Relaxed crystal structures

Zn2MoO4(SeO3) (P21), relaxed in HSE06:
{"group": "P2_1", "cell": {"a": 5.144, "b": 8.519, "c": 7.332, "beta": 99.19}, "sites": [["Zn", "2a", 0.0415, 0, 0.2738], ["Zn", "2a", 0.4336, 0.1728, 0.9733], ["Mo", "2a", 0.4222, 0.6645, 0.4823], ["Se", "2a", 0.0369, 0.8735, 0.8922], ["O", "2a", 0.163, 0.3389, 0.9465], ["O", "2a", 0.2093, 0.7035, 0.8905], ["O", "2a", 0.2099, 0.5246, 0.5527], ["O", "2a", 0.2593, 0.8432, 0.4443], ["O", "2a", 0.2495, 0.9819, 0.0456], ["O", "2a", 0.2986, 0.1831, 0.3439], ["O", "2a", 0.4857, 0.1049, 0.7278]]}

Zn2WO4(SeO3) (P21), relaxed in HSE06:
{"group": "P2_1", "cell": {"a": 5.163, "b": 8.551, "c": 7.341, "beta": 98.66}, "sites": [["Zn", "2a", 0.044, 0, 0.276], ["Zn", "2a", 0.4312, 0.1756, 0.9747], ["W", "2a", 0.4251, 0.6668, 0.4833], ["Se", "2a", 0.0411, 0.8759, 0.894], ["O", "2a", 0.1597, 0.3398, 0.9453], ["O", "2a", 0.215, 0.7079, 0.8907], ["O", "2a", 0.2103, 0.5261, 0.5541], ["O", "2a", 0.263, 0.8474, 0.4469], ["O", "2a", 0.2488, 0.9849, 0.0475], ["O", "2a", 0.2947, 0.1852, 0.3438], ["O", "2a", 0.4831, 0.1077, 0.7293]]}

Cd2MoO4(SeO3) (P21), relaxed in HSE06:
{"group": "P2_1", "cell": {"a": 5.612, "b": 8.89, "c": 7.343, "beta": 97.51}, "sites": [["Cd", "2a", 0.0484, 0, 0.2808], ["Cd", "2a", 0.4426, 0.1914, 1.0017], ["Mo", "2a", 0.4164, 0.6782, 0.4956], ["Se", "2a", 0.0505, 0.8739, 0.8799], ["O", "2a", 0.1373, 0.3523, 0.9564], ["O", "2a", 0.1739, 0.6993, 0.872], ["O", "2a", 0.2139, 0.5332, 0.5214], ["O", "2a", 0.2622, 0.8491, 0.4812], ["O", "2a", 0.2758, 0.9577, 0.0199], ["O", "2a", 0.3511, 0.1783, 0.3116], ["O", "2a", 0.4625, 0.1509, 0.7081]]}

Cd2MoO4(SeO3) (P21), relaxed in r2SCAN:
{"group": "P2_1", "cell": {"a": 5.601, "b": 8.531, "c": 7.333, "beta": 95.03}, "sites": [["Cd", "2a", 0.0448, 0, 0.2843], ["Cd", "2a", 0.452, 0.207, 0.0064], ["Mo", "2a", 0.4308, 0.682, 0.498], ["Se", "2a", 0.0621, 0.8886, 0.8745], ["O", "2a", 0.1335, 0.3632, 0.9604], ["O", "2a", 0.1744, 0.7033, 0.8544], ["O", "2a", 0.2391, 0.5211, 0.5213], ["O", "2a", 0.2584, 0.8552, 0.4861], ["O", "2a", 0.2952, 0.9574, 0.02], ["O", "2a", 0.3423, 0.1881, 0.3109], ["O", "2a", 0.4375, 0.1611, 0.7087]]}

Zn2MoO4(TeO3) (P21), relaxed in HSE06:
{"group": "P2_1", "cell": {"a": 5.168, "b": 8.629, "c": 7.329, "beta": 100.62}, "sites": [["Zn", "2a", 0.027, 0, 0.2602], ["Zn", "2a", 0.4424, 0.1693, 0.9779], ["Mo", "2a", 0.4142, 0.6676, 0.4804], ["Te", "2a", 0.0084, 0.8788, 0.8611], ["O", "2a", 0.1877, 0.3402, 0.952], ["O", "2a", 0.2047, 0.6948, 0.8771], ["O", "2a", 0.204, 0.5294, 0.548], ["O", "2a", 0.2509, 0.8443, 0.4409], ["O", "2a", 0.2436, 0.9887, 0.0424], ["O", "2a", 0.2974, 0.1864, 0.3462], ["O", "2a", 0.5058, 0.105, 0.7306]]}

Zn2MoO4(SO3) (P21), relaxed in HSE06:
{"group": "P2_1", "cell": {"a": 5.23, "b": 9.007, "c": 7.464, "beta": 90.44}, "sites": [["Zn", "2a", 0.1059, 0, 0.3229], ["Zn", "2a", 0.3812, 0.1943, 0.9652], ["Mo", "2a", 0.4228, 0.6772, 0.4849], ["S", "2a", 0.1085, 0.8861, 0.9423], ["O", "2a", 0.0814, 0.3223, 0.9228], ["O", "2a", 0.3151, 0.772, 0.915], ["O", "2a", 0.2184, 0.5429, 0.5756], ["O", "2a", 0.274, 0.8505, 0.47], ["O", "2a", 0.2332, 1.0068, 0.0695], ["O", "2a", 0.3017, 0.1848, 0.3803], ["O", "2a", 0.4895, 0.125, 0.7321]]}

Zn2MoO4(SO3) (P21), relaxed in r2SCAN:
{"group": "P2_1", "cell": {"a": 5.232, "b": 8.065, "c": 6.938, "beta": 98.46}, "sites": [["Zn", "2a", 0.0202, 0, 0.2955], ["Zn", "2a", 0.3993, 0.1932, 0.9977], ["Mo", "2a", 0.4428, 0.681, 0.4987], ["S", "2a", 0.1028, 0.8585, 0.9046], ["O", "2a", 0.0642, 0.331, 0.9256], ["O", "2a", 0.2127, 0.6825, 0.8748], ["O", "2a", 0.2263, 0.5159, 0.5171], ["O", "2a", 0.2632, 0.8657, 0.4851], ["O", "2a", 0.3483, 0.94, 0.0109], ["O", "2a", 0.3066, 0.1762, 0.2892], ["O", "2a", 0.4247, 0.1652, 0.7167]]}
